Relaxed point defects in ZnTiO3 (R-3)

Each is one defect in a periodic cell, named by the atoms that it adds and removes. Nearby atoms may have rearranged, and its site needn't be the most stable one. Unless it was free, the lattice is the bulk crystal's, which may come from another functional.

One interstitial Li atom (LiO114Ti38Zn38, charge +1), relaxed in r2SCAN:
191
Lattice="7.6066 10.2472 4.6247 12.6776 -1.4639 -4.6247 -5.0711 11.7111 -4.6247" pbc="T T T"
O 8.463 8.625 -8.151
O 5.774 10.323 -8.153
O 8.594 11.799 -8.155
Zn 7.607 10.248 -7.313
Zn 10.143 14.638 -7.009
Zn 7.612 7.323 -6.563
Zn 5.071 11.712 -6.561
Zn 10.139 11.698 -6.561
O 9.291 4.55 -5.721
O 6.631 5.771 -5.72
O 11.705 5.765 -5.732
O 9.447 7.235 -5.722
O 4.379 7.254 -5.732
O 6.755 8.946 -5.725
O 11.824 8.948 -5.728
O 1.681 8.954 -5.721
O 4.085 10.164 -5.724
O 9.157 10.15 -5.725
O 1.832 11.643 -5.723
O 6.906 11.636 -5.725
O 11.974 11.646 -5.724
O 4.212 13.341 -5.728
O 9.308 13.311 -5.663
O 6.635 14.548 -5.724
O 11.707 14.578 -5.661
O 9.411 16.023 -5.663
Ti 7.611 4.388 -4.902
Ti 12.672 4.397 -4.912
Ti 0 8.789 -4.903
Ti 5.071 8.789 -4.909
Ti 10.141 8.778 -4.905
Ti 2.536 13.178 -4.906
Ti 7.593 13.166 -4.89
Ti 12.692 13.166 -4.889
Ti 10.139 17.583 -4.89
Ti 5.084 5.865 -4.361
Ti 12.67 1.461 -4.337
Ti 10.141 5.852 -4.343
Ti -2.533 10.246 -4.342
Ti 7.605 10.241 -4.342
Ti 12.676 10.239 -4.348
Ti 2.535 10.251 -4.345
Ti 5.065 14.642 -4.347
Ti 12.681 19.034 -4.347
Ti 10.143 14.638 -4.245
O 3.37 5.718 -3.588
O 8.599 0.089 -3.527
O 11.001 1.31 -3.518
O 8.303 3.004 -3.52
O 13.465 2.986 -3.545
O 6.042 4.484 -3.526
O 11.143 4.47 -3.531
O 8.465 5.689 -3.521
O 13.528 5.687 -3.53
O 0.704 7.383 -3.526
O 5.771 7.394 -3.525
O 10.844 7.386 -3.525
O -1.554 8.877 -3.521
O 3.519 8.879 -3.526
O 8.592 8.866 -3.525
O 13.658 8.867 -3.528
O 0.852 10.081 -3.522
O 5.921 10.082 -3.525
O 10.995 10.076 -3.529
O -1.836 11.805 -3.531
O 3.229 11.794 -3.528
O 8.297 11.775 -3.518
O 13.384 11.78 -3.53
O 0.971 13.265 -3.518
O 6.046 13.259 -3.531
O 11.134 13.254 -3.488
O 3.385 14.479 -3.528
O 8.447 14.471 -3.49
O 13.542 14.471 -3.517
O -1.713 14.558 -3.545
O 5.763 16.18 -3.528
O 10.844 16.19 -3.49
O 15.915 16.182 -3.525
O 8.584 17.666 -3.519
O 13.665 17.66 -3.529
O 10.993 18.876 -3.531
Zn 5.08 2.921 -2.69
Zn 10.139 2.934 -2.685
Zn -2.537 7.319 -2.69
Zn 2.539 7.329 -2.69
Zn 7.606 7.319 -2.691
Zn 12.678 7.318 -2.688
Zn -0.004 11.705 -2.687
Zn 5.065 11.706 -2.692
Zn 10.135 11.693 -2.695
Zn 15.218 11.707 -2.687
Zn 2.533 16.102 -2.686
Zn 7.593 16.115 -2.695
Zn 12.695 16.106 -2.699
Zn 10.141 20.503 -2.688
Zn 2.539 4.392 -2.239
Zn 5.07 0 -1.938
Zn 7.609 4.387 -1.938
Zn 12.67 4.4 -1.936
Zn 0.003 8.787 -1.94
Zn 5.07 8.781 -1.935
Zn 10.141 8.776 -1.933
Zn 15.212 8.784 -1.934
Zn 2.534 13.172 -1.934
Zn 7.587 13.17 -1.929
Zn 12.689 13.161 -1.928
Zn 17.751 13.176 -1.939
Zn 0.008 17.569 -1.935
Zn 5.063 17.568 -1.934
Zn 10.147 17.584 -1.929
O 4.22 1.63 -1.095
O 6.606 2.85 -1.094
O 1.609 2.905 -1.082
O -0.697 4.313 -1.094
O 4.286 4.332 -1.081
O 9.444 4.316 -1.103
O 1.712 5.935 -1.081
O 6.746 6.01 -1.106
O 11.818 6.023 -1.099
O 16.887 6.011 -1.099
O 4.083 7.229 -1.094
O 9.148 7.231 -1.096
O 14.23 7.23 -1.102
O 1.835 8.687 -1.095
O 6.902 8.707 -1.096
O 11.976 8.706 -1.099
O 17.052 8.713 -1.104
O 4.212 10.404 -1.099
O 9.288 10.402 -1.093
O 14.365 10.41 -1.099
O 1.552 11.615 -1.105
O 6.617 11.617 -1.096
O 11.698 11.61 -1.106
O 16.772 11.623 -1.098
O 4.367 13.095 -1.1
O 9.438 13.087 -1.134
O 14.519 13.097 -1.094
O 1.682 14.8 -1.099
O 6.74 14.803 -1.106
O 11.836 14.806 -1.135
O 4.085 16.015 -1.099
O 9.149 16.023 -1.136
O 1.84 17.492 -1.099
O 6.898 17.495 -1.094
O 4.221 19.201 -1.096
O 6.625 20.409 -1.097
Ti 10.141 14.639 -0.379
Ti 2.534 1.455 -0.288
Ti 5.078 5.857 -0.286
Ti 10.137 5.858 -0.28
Ti 2.531 10.246 -0.282
Ti 7.599 10.244 -0.276
Ti 12.681 10.243 -0.283
Ti 17.748 10.246 -0.282
Ti 5.065 14.636 -0.283
Ti 2.537 19.031 -0.281
Li 2.524 4.386 0.001
Ti 5.076 2.922 0.287
Ti 2.537 7.326 0.287
Ti 7.603 7.322 0.283
Ti 12.672 7.323 0.283
Ti 5.067 11.709 0.281
Ti 10.142 11.694 0.266
Ti 15.216 11.71 0.282
Ti 2.54 16.103 0.285
Ti 7.592 16.109 0.265
O 10.873 13.252 1.038
O 8.577 14.699 1.039
O 5.767 4.47 1.095
O 3.462 5.878 1.083
O 8.58 5.944 1.1
O 5.905 7.146 1.095
O 10.988 7.156 1.1
O 3.238 8.847 1.106
O 8.3 8.854 1.105
O 13.378 8.86 1.099
O 6.054 10.337 1.104
O 11.123 10.334 1.101
O 3.382 11.539 1.097
O 13.535 11.543 1.1
O 8.466 11.556 1.1
O 5.764 13.247 1.1
O 3.519 14.724 1.101
O 5.924 15.94 1.1
Zn 5.075 8.782 1.941
Zn 10.14 8.782 1.938
Zn 7.597 13.173 1.939
Zn 7.599 10.248 2.686
O 6.62 8.693 3.522
O 9.437 10.181 3.519
O 6.77 11.884 3.532

One interstitial Li atom (LiO114Ti38Zn38, atomic moments summing to 0.9 μB), relaxed in r2SCAN:
191
Lattice="7.6066 10.2472 4.6247 12.6776 -1.4639 -4.6247 -5.0711 11.7111 -4.6247" pbc="T T T"
O 8.456 8.622 -8.152
O 5.772 10.32 -8.168
O 8.59 11.801 -8.155
Zn 7.6 10.254 -7.329
Zn 7.611 7.322 -6.565
Zn 5.076 11.716 -6.569
Zn 10.14 11.717 -6.567
O 9.292 4.552 -5.722
O 6.631 5.768 -5.718
O 11.694 5.773 -5.72
O 4.384 7.246 -5.707
O 9.442 7.247 -5.725
O 11.824 8.948 -5.724
O 1.675 8.957 -5.708
O 6.76 8.953 -5.736
O 4.093 10.177 -5.715
O 9.162 10.164 -5.726
O 1.833 11.643 -5.719
O 6.909 11.639 -5.728
O 11.976 11.637 -5.725
O 4.217 13.339 -5.722
O 9.286 13.345 -5.73
O 6.621 14.553 -5.724
O 11.7 14.561 -5.733
O 9.479 16.078 -5.709
Ti 7.615 4.386 -4.899
Ti 12.675 4.406 -4.878
Ti -0.024 8.785 -4.912
Ti 5.085 8.803 -4.912
Ti 10.143 8.788 -4.905
Ti 2.537 13.186 -4.9
Ti 7.604 13.176 -4.904
Ti 12.666 13.177 -4.905
Ti 10.141 17.566 -4.593
Ti -2.545 10.253 -4.35
Ti 7.617 10.253 -4.352
Ti 10.129 14.644 -4.374
Ti 12.68 19.017 -4.374
Ti 12.675 1.476 -4.344
Ti 5.094 5.854 -4.337
Ti 10.141 5.859 -4.346
Ti 12.688 10.245 -4.342
Ti 2.525 10.269 -4.339
Ti 5.068 14.643 -4.345
O 8.591 0.09 -3.524
O 10.995 1.303 -3.524
O 8.313 3.004 -3.524
O 13.389 3.005 -3.517
O 6.062 4.479 -3.514
O 11.13 4.488 -3.521
O 3.395 5.683 -3.541
O 8.462 5.693 -3.523
O 13.592 5.687 -3.545
O 0.687 7.394 -3.543
O 5.788 7.401 -3.536
O 10.841 7.398 -3.526
O -1.56 8.871 -3.531
O 3.524 8.884 -3.542
O 8.59 8.875 -3.529
O 13.656 8.862 -3.515
O 0.84 10.098 -3.537
O 5.928 10.091 -3.533
O 10.996 10.085 -3.529
O -1.837 11.784 -3.529
O 3.234 11.794 -3.516
O 8.309 11.788 -3.528
O 13.378 11.786 -3.522
O 0.983 13.265 -3.522
O 6.053 13.265 -3.526
O 11.122 13.264 -3.542
O -1.684 14.474 -3.527
O 3.385 14.48 -3.525
O 8.455 14.478 -3.531
O 13.53 14.475 -3.523
O 5.769 16.178 -3.524
O 15.912 16.176 -3.524
O 13.66 17.65 -3.53
O 10.855 16.14 -3.444
O 8.55 17.662 -3.446
O 11.021 18.897 -3.445
Zn 2.535 7.321 -2.844
Zn 5.075 2.926 -2.686
Zn 10.147 2.934 -2.687
Zn 15.24 2.939 -2.718
Zn -2.542 7.317 -2.685
Zn 7.613 7.32 -2.685
Zn 12.674 7.291 -2.716
Zn -0.002 11.717 -2.679
Zn 5.072 11.717 -2.689
Zn 10.149 11.715 -2.7
Zn 15.214 11.705 -2.683
Zn 2.531 16.103 -2.685
Zn 7.588 16.083 -2.663
Zn 12.703 16.097 -2.66
Zn 10.135 20.521 -2.664
Li 15.213 5.845 -2.311
Zn 2.541 4.366 -1.962
Zn -0.026 8.79 -1.963
Zn 5.09 8.806 -1.964
Zn 5.067 0.001 -1.939
Zn 7.61 4.402 -1.925
Zn 12.702 4.375 -1.91
Zn 10.147 8.783 -1.936
Zn 15.187 8.77 -1.906
Zn 2.527 13.171 -1.926
Zn 7.606 13.171 -1.936
Zn 12.68 13.17 -1.942
Zn 17.756 13.168 -1.924
Zn 0.004 17.594 -1.911
Zn 5.064 17.568 -1.944
Zn 10.143 17.567 -1.78
O 1.657 5.992 -1.18
O 4.127 7.226 -1.179
O 1.822 8.748 -1.18
O 4.218 1.626 -1.1
O 1.552 2.838 -1.101
O 6.625 2.844 -1.097
O -0.701 4.32 -1.083
O 4.366 4.313 -1.095
O 9.444 4.319 -1.096
O 6.751 6.017 -1.084
O 11.831 6.009 -1.109
O 16.834 6.024 -1.08
O 9.16 7.232 -1.102
O 14.253 7.174 -1.081
O 6.909 8.709 -1.101
O 11.984 8.708 -1.104
O 17.037 8.707 -1.108
O 4.223 10.41 -1.094
O 9.292 10.407 -1.1
O 14.363 10.411 -1.097
O 1.555 11.624 -1.082
O 6.624 11.621 -1.1
O 11.695 11.621 -1.101
O 16.765 11.622 -1.095
O 4.369 13.1 -1.098
O 9.443 13.092 -1.109
O 14.514 13.102 -1.095
O 1.681 14.801 -1.094
O 6.749 14.796 -1.094
O 11.837 14.789 -1.088
O 4.088 16.013 -1.096
O 9.154 16.003 -1.083
O 1.835 17.488 -1.098
O 6.889 17.487 -1.091
O 4.215 19.193 -1.102
O 6.615 20.407 -1.11
Ti 2.532 1.461 -0.282
Ti 5.06 5.845 -0.252
Ti 10.15 5.865 -0.282
Ti 2.549 10.246 -0.25
Ti 7.609 10.244 -0.28
Ti 12.679 10.25 -0.278
Ti 17.752 10.237 -0.281
Ti 5.061 14.635 -0.274
Ti 10.151 14.618 -0.286
Ti 2.535 19.026 -0.279
Ti 2.536 7.324 -0.03
Ti 5.07 2.925 0.279
Ti 7.597 7.31 0.281
Ti 12.688 7.33 0.251
Ti 5.074 11.711 0.279
Ti 10.142 11.701 0.276
Ti 15.217 11.713 0.282
Ti 2.534 16.098 0.282
Ti 7.592 16.084 0.286
O 5.764 4.468 1.104
O 8.588 5.943 1.101
O 3.494 6.001 1.082
O 5.916 7.166 1.109
O 10.996 7.159 1.082
O 3.198 8.81 1.084
O 8.304 8.857 1.095
O 13.381 8.862 1.095
O 6.056 10.335 1.099
O 11.123 10.331 1.098
O 3.392 11.542 1.105
O 8.461 11.547 1.097
O 13.531 11.549 1.1
O 5.77 13.249 1.102
O 10.845 13.244 1.094
O 3.516 14.722 1.101
O 8.583 14.71 1.089
O 5.918 15.935 1.109
Zn 5.046 8.8 1.911
Zn 10.138 8.773 1.926
Zn 7.602 13.17 1.944
Zn 7.602 10.242 2.685
O 6.618 8.688 3.521
O 9.436 10.171 3.525
O 6.754 11.873 3.524

One interstitial Na atom (NaO48Ti16Zn16, charge +1), loosely relaxed in r2SCAN:
81
Lattice="-5.0711 -8.7833 0 -10.1421 0 0 -5.0711 -2.9278 -9.2494" pbc="T T T"
Ti -10.145 -5.857 -9.11
Ti -15.211 -8.788 -8.968
Ti -10.212 -8.782 -8.997
Ti -7.577 -4.461 -8.998
Ti -12.636 -4.336 -8.999
O -14.244 -10.18 -8.163
O -9.149 -10.139 -8.191
O -11.858 -8.954 -8.16
O -16.906 -8.927 -8.167
O -14.491 -7.249 -8.168
O -6.6 -5.794 -8.158
O -14.346 -4.576 -8.194
O -6.935 -2.857 -8.194
O -11.969 -2.823 -8.159
O -9.456 -7.293 -8.039
O -11.727 -5.734 -8.035
O -9.243 -4.547 -8.036
Zn -5.074 -2.931 -7.598
Zn -12.684 -7.339 -7.27
Zn -7.586 -7.318 -7.269
Zn -10.156 -2.918 -7.271
Zn -12.696 -10.253 -6.608
Zn -17.741 -10.231 -6.607
Zn -15.196 -5.87 -6.608
Zn -10.138 -5.855 -6.278
O -10.827 -10.277 -5.84
O -5.968 -4.242 -5.842
O -13.627 -3.054 -5.843
O -15.934 -10.321 -5.71
O -13.519 -8.644 -5.71
O -8.425 -8.615 -5.717
O -16.181 -7.39 -5.713
O -11.133 -7.43 -5.687
O -13.384 -5.964 -5.717
O -8.277 -5.929 -5.684
O -11.007 -4.21 -5.684
O -8.612 -2.993 -5.719
Ti -15.213 -8.783 -4.909
Ti -10.072 -8.787 -4.88
Ti -12.717 -4.45 -4.878
Ti -7.634 -4.327 -4.88
Ti -5.068 -2.93 -4.768
Ti -12.65 -7.377 -4.321
Ti -7.572 -7.276 -4.32
Ti -10.197 -2.929 -4.32
O -4.134 -4.307 -3.658
O -6.731 -3.05 -3.661
O -4.343 -1.433 -3.664
O -11.669 -8.739 -3.48
O -6.604 -8.667 -3.518
O -14.341 -7.515 -3.52
O -9.277 -7.48 -3.533
O -11.98 -5.797 -3.534
O -6.884 -5.744 -3.482
O -9.167 -4.299 -3.53
O -11.87 -3.093 -3.481
O -9.478 -1.392 -3.521
Zn -10.143 -5.859 -2.677
Zn -5.017 -5.881 -2.741
Zn -7.654 -1.502 -2.742
Zn -2.542 -1.409 -2.741
Na -5.071 -2.928 -2.315
Zn -15.211 -8.784 -1.95
Zn -10.194 -8.759 -1.886
Zn -7.601 -4.451 -1.887
Zn -12.628 -4.356 -1.887
O -8.329 -8.898 -1.145
O -13.373 -8.845 -1.093
O -5.934 -7.163 -1.095
O -11.012 -7.127 -1.107
O -8.607 -5.976 -1.109
O -13.684 -5.903 -1.148
O -10.804 -4.467 -1.107
O -8.413 -2.766 -1.147
O -11.115 -1.56 -1.097
O -5.796 -4.426 -0.967
O -3.41 -2.808 -0.969
O -6.006 -1.55 -0.97
Ti -7.638 -7.367 -0.308
Ti -12.704 -7.264 -0.307
Ti -10.084 -2.93 -0.308

One interstitial Na atom (NaO48Ti16Zn16, charge -1), relaxed in r2SCAN:
81
Lattice="-5.0711 -8.7833 0 -10.1421 0 0 -5.0711 -2.9278 -9.2494" pbc="T T T"
Ti -10.142 -5.862 -9.119
Ti -15.211 -8.789 -8.975
Ti -10.199 -8.762 -9.003
Ti -7.604 -4.465 -9.006
Ti -12.61 -4.366 -9.005
O -14.252 -10.189 -8.164
O -9.148 -10.148 -8.186
O -11.859 -8.97 -8.158
O -16.902 -8.917 -8.164
O -14.48 -7.26 -8.165
O -6.589 -5.796 -8.153
O -14.353 -4.574 -8.196
O -6.923 -2.861 -8.196
O -11.975 -2.819 -8.155
O -9.441 -7.302 -8.029
O -11.736 -5.752 -8.023
O -9.249 -4.534 -8.033
Zn -5.072 -2.935 -7.568
Zn -12.672 -7.358 -7.261
Zn -7.582 -7.305 -7.263
Zn -10.17 -2.92 -7.259
Zn -12.703 -10.265 -6.614
Zn -17.75 -10.215 -6.615
Zn -15.181 -5.868 -6.617
Zn -10.142 -5.855 -6.307
O -5.963 -4.251 -5.852
O -10.848 -10.268 -5.847
O -13.617 -3.035 -5.847
O -15.943 -10.312 -5.712
O -13.524 -8.654 -5.713
O -8.422 -8.601 -5.722
O -16.172 -7.381 -5.713
O -11.138 -7.424 -5.691
O -13.377 -5.969 -5.72
O -8.29 -5.926 -5.683
O -11.001 -4.215 -5.679
O -8.624 -2.993 -5.725
Ti -15.213 -8.781 -4.902
Ti -10.082 -8.807 -4.873
Ti -12.74 -4.422 -4.87
Ti -7.603 -4.322 -4.874
Ti -5.072 -2.92 -4.76
Ti -12.65 -7.347 -4.333
Ti -7.591 -7.279 -4.337
Ti -10.179 -2.943 -4.334
O -4.124 -4.32 -3.638
O -6.748 -3.046 -3.639
O -4.344 -1.409 -3.629
O -11.673 -8.729 -3.482
O -6.607 -8.671 -3.528
O -14.346 -7.503 -3.528
O -9.281 -7.466 -3.525
O -11.966 -5.796 -3.52
O -6.892 -5.743 -3.477
O -9.172 -4.305 -3.519
O -11.862 -3.091 -3.479
O -9.47 -1.39 -3.529
Zn -10.141 -5.857 -2.675
Zn -5.033 -5.882 -2.722
Zn -7.651 -1.485 -2.725
Zn -2.531 -1.415 -2.726
Na -5.071 -2.929 -2.316
Zn -15.212 -8.784 -1.953
Zn -10.177 -8.76 -1.909
Zn -12.63 -4.372 -1.903
Zn -7.612 -4.444 -1.903
O -8.318 -8.897 -1.154
O -13.388 -8.846 -1.106
O -5.931 -7.173 -1.106
O -11.007 -7.141 -1.098
O -8.604 -5.972 -1.102
O -13.681 -5.913 -1.146
O -10.812 -4.469 -1.098
O -8.418 -2.768 -1.147
O -11.109 -1.554 -1.107
O -5.798 -4.446 -0.995
O -3.392 -2.811 -0.991
O -6.019 -1.539 -0.994
Ti -7.62 -7.362 -0.293
Ti -12.705 -7.295 -0.295
Ti -10.101 -2.916 -0.291

One interstitial Na atom (NaO48Ti16Zn16, atomic moments summing to 0.9 μB), relaxed in r2SCAN:
81
Lattice="-5.0711 -8.7833 0 -10.1421 0 0 -5.0711 -2.9278 -9.2494" pbc="T T T"
Ti -10.144 -5.859 -9.119
Ti -15.211 -8.788 -8.972
Ti -10.208 -8.767 -8.997
Ti -7.592 -4.468 -8.998
Ti -12.621 -4.349 -9
O -14.249 -10.183 -8.164
O -9.15 -10.144 -8.191
O -11.863 -8.959 -8.159
O -16.903 -8.923 -8.167
O -14.487 -7.254 -8.168
O -6.594 -5.799 -8.156
O -14.349 -4.574 -8.196
O -6.929 -2.858 -8.195
O -11.97 -2.818 -8.158
O -9.446 -7.303 -8.033
O -11.739 -5.74 -8.031
O -9.242 -4.536 -8.031
Zn -5.073 -2.932 -7.577
Zn -12.68 -7.343 -7.266
Zn -7.587 -7.314 -7.265
Zn -10.16 -2.92 -7.265
Zn -12.695 -10.256 -6.612
Zn -17.744 -10.227 -6.611
Zn -15.193 -5.868 -6.613
Zn -10.139 -5.854 -6.299
O -10.836 -10.267 -5.845
O -5.969 -4.252 -5.846
O -13.614 -3.047 -5.848
O -15.937 -10.316 -5.71
O -13.521 -8.648 -5.71
O -8.42 -8.611 -5.719
O -16.176 -7.388 -5.713
O -11.132 -7.426 -5.687
O -13.383 -5.969 -5.719
O -8.283 -5.929 -5.683
O -11.004 -4.212 -5.682
O -8.617 -2.989 -5.722
Ti -15.213 -8.782 -4.906
Ti -10.075 -8.802 -4.88
Ti -12.732 -4.438 -4.878
Ti -7.619 -4.32 -4.879
Ti -5.068 -2.928 -4.758
Ti -12.646 -7.366 -4.327
Ti -7.581 -7.274 -4.328
Ti -10.193 -2.937 -4.327
O -4.12 -4.32 -3.642
O -6.749 -3.054 -3.645
O -4.341 -1.413 -3.644
O -11.675 -8.734 -3.481
O -6.605 -8.667 -3.52
O -14.342 -7.511 -3.522
O -9.277 -7.472 -3.532
O -11.972 -5.799 -3.531
O -6.885 -5.749 -3.48
O -9.172 -4.302 -3.528
O -11.864 -3.09 -3.481
O -9.477 -1.392 -3.523
Zn -10.142 -5.858 -2.678
Zn -5.021 -5.881 -2.731
Zn -7.654 -1.498 -2.733
Zn -2.539 -1.41 -2.733
Na -5.071 -2.928 -2.314
Zn -15.212 -8.784 -1.95
Zn -10.191 -8.76 -1.897
Zn -12.629 -4.36 -1.895
Zn -7.602 -4.45 -1.895
O -8.326 -8.893 -1.148
O -13.381 -8.843 -1.096
O -5.935 -7.17 -1.095
O -11.011 -7.131 -1.105
O -8.606 -5.976 -1.107
O -13.678 -5.908 -1.147
O -10.806 -4.467 -1.105
O -8.419 -2.769 -1.147
O -11.11 -1.557 -1.099
O -5.799 -4.446 -0.985
O -3.392 -2.804 -0.984
O -6.02 -1.538 -0.986
Ti -7.63 -7.368 -0.3
Ti -12.707 -7.276 -0.301
Ti -10.089 -2.922 -0.301

One interstitial Mg atom (MgO48Ti16Zn16, charge +2), loosely relaxed in r2SCAN:
81
Lattice="-5.0711 -8.7833 0 -10.1421 0 0 -5.0711 -2.9278 -9.2494" pbc="T T T"
Ti -15.211 -8.788 -8.954
Ti -10.192 -8.793 -9.035
Ti -10.145 -5.858 -9.027
Ti -7.582 -4.439 -9.035
Ti -12.653 -4.35 -9.038
O -14.233 -10.174 -8.152
O -9.151 -10.134 -8.194
O -16.907 -8.942 -8.157
O -11.839 -8.933 -8.19
O -14.505 -7.242 -8.158
O -6.629 -5.788 -8.189
O -14.34 -4.579 -8.199
O -11.96 -2.851 -8.191
O -6.942 -2.862 -8.196
O -9.436 -7.298 -8.053
O -9.252 -4.526 -8.051
O -11.742 -5.75 -8.05
Zn -5.075 -2.932 -7.679
Zn -12.692 -7.35 -7.267
Zn -7.574 -7.318 -7.266
Zn -10.163 -2.909 -7.264
Zn -12.708 -10.252 -6.611
Zn -17.732 -10.222 -6.61
Zn -15.19 -5.88 -6.615
Zn -10.137 -5.855 -6.198
O -10.847 -10.272 -5.825
O -5.959 -4.263 -5.825
O -13.611 -3.038 -5.828
O -15.92 -10.329 -5.718
O -13.518 -8.628 -5.72
O -8.443 -8.638 -5.687
O -16.193 -7.397 -5.724
O -11.131 -7.437 -5.684
O -13.394 -5.936 -5.687
O -8.27 -5.925 -5.681
O -11.014 -4.208 -5.679
O -8.582 -2.998 -5.688
Ti -15.212 -8.783 -4.922
Ti -5.067 -2.928 -4.851
Ti -10.091 -8.777 -4.843
Ti -12.699 -4.437 -4.84
Ti -7.632 -4.348 -4.842
Ti -12.665 -7.365 -4.322
Ti -7.574 -7.294 -4.322
Ti -10.179 -2.923 -4.32
O -4.147 -4.232 -3.566
O -6.656 -3.076 -3.571
O -4.403 -1.483 -3.572
O -11.684 -8.726 -3.48
O -6.6 -8.676 -3.523
O -14.35 -7.513 -3.526
O -9.284 -7.485 -3.528
O -11.98 -5.787 -3.527
O -6.885 -5.764 -3.483
O -9.156 -4.302 -3.522
O -11.851 -3.085 -3.481
O -9.471 -1.384 -3.526
Zn -5.017 -5.884 -2.761
Zn -7.654 -1.502 -2.762
Zn -2.543 -1.406 -2.763
Zn -10.142 -5.859 -2.665
Mg -5.071 -2.928 -2.314
Zn -15.212 -8.784 -1.962
Zn -10.194 -8.757 -1.866
Zn -7.599 -4.453 -1.867
Zn -12.628 -4.356 -1.867
O -13.373 -8.855 -1.101
O -8.326 -8.878 -1.145
O -5.928 -7.158 -1.1
O -11.003 -7.128 -1.102
O -8.611 -5.966 -1.104
O -13.669 -5.916 -1.148
O -10.811 -4.475 -1.102
O -5.736 -4.375 -1.056
O -8.431 -2.774 -1.148
O -3.484 -2.783 -1.057
O -11.126 -1.557 -1.105
O -5.993 -1.626 -1.062
Ti -12.69 -7.277 -0.306
Ti -7.637 -7.349 -0.306
Ti -10.102 -2.937 -0.309

One interstitial Mg atom (MgO48Ti16Zn16, charge +1, atomic moments summing to 0.9 μB), relaxed in r2SCAN:
81
Lattice="-5.0711 -8.7833 0 -10.1421 0 0 -5.0711 -2.9278 -9.2494" pbc="T T T"
Ti -15.212 -8.789 -8.959
Ti -10.19 -8.776 -9.033
Ti -10.141 -5.862 -9.039
Ti -12.637 -4.365 -9.034
Ti -7.599 -4.448 -9.032
O -14.239 -10.178 -8.155
O -9.153 -10.138 -8.195
O -16.905 -8.938 -8.158
O -11.847 -8.94 -8.188
O -14.5 -7.247 -8.159
O -6.62 -5.794 -8.188
O -14.341 -4.577 -8.202
O -6.937 -2.863 -8.2
O -11.961 -2.844 -8.189
O -9.425 -7.309 -8.044
O -11.753 -5.754 -8.04
O -9.248 -4.518 -8.037
Zn -5.075 -2.935 -7.655
Zn -12.687 -7.352 -7.262
Zn -7.574 -7.315 -7.262
Zn -10.166 -2.912 -7.259
Zn -12.708 -10.255 -6.615
Zn -17.738 -10.219 -6.616
Zn -15.188 -5.877 -6.619
Zn -10.136 -5.851 -6.224
O -10.857 -10.261 -5.833
O -5.963 -4.269 -5.839
O -13.601 -3.033 -5.837
O -15.925 -10.324 -5.718
O -13.52 -8.632 -5.72
O -8.435 -8.631 -5.689
O -16.187 -7.393 -5.723
O -11.129 -7.431 -5.682
O -13.393 -5.943 -5.688
O -8.274 -5.923 -5.678
O -11.012 -4.21 -5.675
O -8.591 -2.993 -5.689
Ti -15.213 -8.782 -4.919
Ti -10.092 -8.793 -4.845
Ti -12.717 -4.422 -4.843
Ti -7.613 -4.339 -4.845
Ti -5.07 -2.925 -4.838
Ti -12.659 -7.355 -4.325
Ti -7.582 -7.29 -4.326
Ti -10.177 -2.93 -4.323
O -4.143 -4.241 -3.558
O -6.667 -3.075 -3.56
O -4.399 -1.471 -3.559
O -11.687 -8.723 -3.48
O -6.6 -8.673 -3.525
O -14.349 -7.511 -3.527
O -9.283 -7.48 -3.526
O -11.976 -5.787 -3.523
O -6.887 -5.762 -3.479
O -9.16 -4.304 -3.522
O -11.851 -3.083 -3.478
O -9.472 -1.384 -3.527
Zn -5.021 -5.889 -2.752
Zn -7.658 -1.496 -2.754
Zn -2.535 -1.405 -2.753
Zn -10.141 -5.858 -2.67
Mg -5.07 -2.929 -2.314
Zn -15.213 -8.785 -1.958
Zn -10.19 -8.754 -1.876
Zn -7.606 -4.455 -1.875
Zn -12.624 -4.363 -1.874
O -8.432 -2.776 -1.15
O -13.378 -8.855 -1.105
O -8.324 -8.88 -1.149
O -5.928 -7.163 -1.103
O -11.005 -7.132 -1.102
O -8.611 -5.97 -1.103
O -13.667 -5.919 -1.149
O -10.81 -4.475 -1.101
O -5.741 -4.389 -1.07
O -3.473 -2.784 -1.068
O -11.122 -1.555 -1.107
O -5.998 -1.617 -1.07
Ti -7.629 -7.352 -0.301
Ti -12.695 -7.287 -0.303
Ti -10.106 -2.929 -0.305
